Relaxed structures: Au7In3 with Zn on 13 of 42 Au sites and Ga on 7 of 18 In sites

The cell and atoms relaxed within their starting symmetry. The learned potential PET-MAD chose the sites of any additives.

The crystal (Au29Ga7In11Zn13), relaxed in r2SCAN:
60
Lattice="9.1878 -0.2338 0.4286 -0.3069 12.0184 -0.0622 0.7385 -6.0753 10.2408" pbc="T T T"
Ga 1.874 9.595 0.184
Zn 4.385 11.761 0.339
Zn 4.911 9.171 0.632
Au 7.641 9.229 0.592
Zn 9.182 -0.395 0.839
Au 2.993 7.284 0.967
Au 1.65 4.611 1.142
In -0.006 6.905 1.242
Au 6.018 6.883 1.305
In 4.714 4.471 1.697
Ga 2.187 1.408 1.871
Au 4.738 1.622 2.152
Au 7.65 4.138 2.19
Au 1.682 -1.075 2.345
Au 7.672 1.219 2.41
Ga 7.343 -1.321 2.705
Au 4.765 -1.24 2.774
Zn 2.043 8.521 3.08
Zn 2.572 5.844 3.248
Ga 0.455 3.691 3.252
Zn 7.132 6.266 3.59
In 4.977 8.192 3.564
Au 8.589 8.568 3.613
Au 0.753 1.25 3.966
Zn 6.233 2.867 4.079
Au 3.579 3.485 4.112
Ga 0.57 -1.199 4.853
In 4.401 0.792 4.921
Au 3.237 -1.751 5.045
Zn 7.4 0.59 4.974
Au 7.106 -1.886 5.391
Au 1.262 4.902 5.41
Au 2.941 7.333 5.352
Au 7.555 4.577 5.534
Ga 9.186 6.905 5.614
In 4.812 5.173 5.933
Au 6.512 7.377 5.865
Au 2.125 0.516 6.498
Au 1.295 -2.92 6.696
Zn 2.865 3.134 6.652
Au 6.411 2.158 6.833
In 9.207 2.283 6.761
In 4.796 -2.85 7.108
Zn 6.458 -0.461 7.506
Zn 7.955 -2.891 7.7
In 2.854 6.555 8.063
Au 1.119 4.42 8.345
In 4.17 1.288 8.371
Au 8.973 6.705 8.429
In 7.306 4.472 8.514
Au 4.473 4.102 8.6
Au 6.352 -4.872 8.732
In 1.297 -1.132 8.772
Au 1.125 1.654 8.913
Zn 7.615 1.293 9.094
Au 4.476 -1.212 9.325
Au 7.622 -1.277 9.719
Au 1.767 -3.822 9.987
Zn 4.448 -3.689 10.061
Ga 8.135 -3.761 10.365
